NaLiSc2Se4 (P4/mmm)

NaLiSc2Se4 was modelled from NaLiSc2Te4 (P4/mmm; itself a randomly generated crystal) by replacing Te by Se.

The geometry is from PBE (Quantum ESPRESSO, 80 Ry cutoff) under symmetry constraints. Single-point runs followed with r2SCAN (GPAW). Values from the machine-learned potential PET-OMAD-S and AM05 (VASP) follow a separate relaxation.

Computing times, on virtual CPUs of a shared server
Method | k-points | One run
PBE (Quantum ESPRESSO) | 6×6×6 | 2.6 min on 8 CPUs
AM05 (VASP) | 6×6×6 | not given
r2SCAN (GPAW) | 6×6×6 | not given
PET-OMAD-S | n/a | under 1 s on 1 CPU
One run is the wall time to compute the 8-atom cell from scratch, at fixed geometry with those k-points, plus any analysis of its bands, orbitals and charges, which differs between methods.

data_NaLiSc2Se4
_symmetry_space_group_name_H-M 'P4/mmm'
_symmetry_Int_Tables_number 123
_cell_length_a 5.606
_cell_length_b 5.606
_cell_length_c 5.381
_cell_angle_alpha 90
_cell_angle_beta 90
_cell_angle_gamma 90
loop_
_atom_site_label
_atom_site_fract_x
_atom_site_fract_y
_atom_site_fract_z
Li1 0 0 0.5
Na1 0.5 0.5 0.5
Sc1 0 0.5 0
Se1 0.5 0.5 0
Se2 0 0.5 0.5
Se3 0 0 0

Na has 6 Se at 2.69 to 2.80 Å; Li has 6 Se at 2.69 to 2.80 Å; Sc has 6 Se at 2.69 to 2.80 Å.

Property | Method and value
Band gap (eV) | PBE gives 0.00, r2SCAN gives 0.17, AM05 gives 0.00
Formation energy (eV/atom) | PBE gives −1.430, PET-OMAD-S gives −1.457
Volume per atom (Å³) | PBE gives 21.14, PET-OMAD-S gives 20.36, AM05 gives 20.50
Bulk modulus (GPa) | PET-OMAD-S gives 61

It has no band gap in PBE.

At 0 K, PET-OMAD-S finds no imaginary vibration in a supercell of 64 atoms.